Relaxed structures from a DFT study of the reaction Be (adatom) + In (top layer) → Be (top layer) + In (adatom) (an adatom's exchange into the top layer) on clean InN(10-10)

They can include metastable forms and reference structures, such as a clean host or a free molecule. Learned potentials proposed many of the starting structures, and made any amorphous part.

A slab (BeH16In48N48), relaxed in r2SCAN+rVV10 with the first 48 atoms held:
113
Lattice="14.1508 0 0 0 11.4112 0 0 0 22.5" pbc="T T F"
H 0 5.147 6
H 3.538 5.147 6
H 7.075 5.147 6
H 10.613 5.147 6
H 0 10.852 6
H 3.538 10.852 6
H 7.075 10.852 6
H 10.613 10.852 6
H 0 2.487 6.701
H 3.538 2.487 6.701
H 7.075 2.487 6.701
H 10.613 2.487 6.701
H 0 8.193 6.701
H 3.538 8.193 6.701
H 7.075 8.193 6.701
H 10.613 8.193 6.701
In 0 0 7.658
In 3.538 0 7.658
In 7.075 0 7.658
In 10.613 0 7.658
N 0 2.165 7.658
N 3.538 2.165 7.658
N 7.075 2.165 7.658
N 10.613 2.165 7.658
In 0 5.706 7.658
In 3.538 5.706 7.658
In 7.075 5.706 7.658
In 10.613 5.706 7.658
N 0 7.87 7.658
N 3.538 7.87 7.658
N 7.075 7.87 7.658
N 10.613 7.87 7.658
In 1.769 2.853 8.68
In 5.307 2.853 8.68
In 8.844 2.853 8.68
In 12.382 2.853 8.68
N 1.769 5.018 8.68
N 5.307 5.018 8.68
N 8.844 5.018 8.68
N 12.382 5.018 8.68
In 1.769 8.558 8.68
In 5.307 8.558 8.68
In 8.844 8.558 8.68
In 12.382 8.558 8.68
N 1.769 10.723 8.68
N 5.307 10.723 8.68
N 8.844 10.723 8.68
N 12.382 10.723 8.68
N 1.783 2.131 10.712
N 5.306 2.111 10.669
N 8.83 2.132 10.711
N 12.382 2.139 10.718
In 1.761 5.658 10.731
In 5.306 5.671 10.712
In 8.853 5.658 10.731
N 1.772 7.839 10.706
N 5.307 7.846 10.705
N 8.841 7.839 10.707
N 12.382 7.831 10.708
In 1.777 11.359 10.744
In 5.307 11.352 10.734
In 8.837 11.36 10.743
In 12.382 11.364 10.738
In 12.382 5.649 10.751
In 0.014 2.85 11.708
In 3.574 2.829 11.7
In 7.038 2.829 11.699
In 10.599 2.85 11.708
N 3.544 4.989 11.719
N 7.069 4.989 11.716
In 0 8.546 11.704
In 10.613 8.546 11.705
In 3.539 8.557 11.702
In 7.074 8.558 11.703
N 0.008 5.004 11.785
N 10.606 5.005 11.786
N 0.001 10.702 11.764
N 3.545 10.711 11.791
N 7.069 10.712 11.79
N 10.612 10.702 11.762
N 0.056 2.135 13.801
N 10.557 2.134 13.8
N 3.802 2.219 13.8
N 6.811 2.221 13.8
In 3.56 5.587 13.807
In 7.056 5.588 13.8
N 0.022 7.818 13.8
N 3.56 7.754 13.782
N 7.053 7.755 13.782
N 10.59 7.819 13.801
In 3.605 0.057 13.897
In 7.01 0.059 13.898
In 0.031 5.648 13.918
In 10.582 5.65 13.918
In 0.012 11.384 13.875
In 10.601 11.384 13.874
Be 5.307 2.965 14.168
In 1.915 2.954 14.512
In 8.7 2.954 14.512
In 12.382 2.985 14.533
In 1.809 8.732 14.512
In 5.306 8.715 14.508
In 8.803 8.732 14.514
In 12.383 8.706 14.529
N 5.309 4.586 14.612
N 1.822 4.98 14.831
N 8.79 4.982 14.831
N 12.381 5.009 14.812
N 12.382 10.733 14.799
N 1.812 10.757 14.774
N 8.802 10.759 14.776
N 5.308 10.699 14.86
In 5.343 4.916 16.73
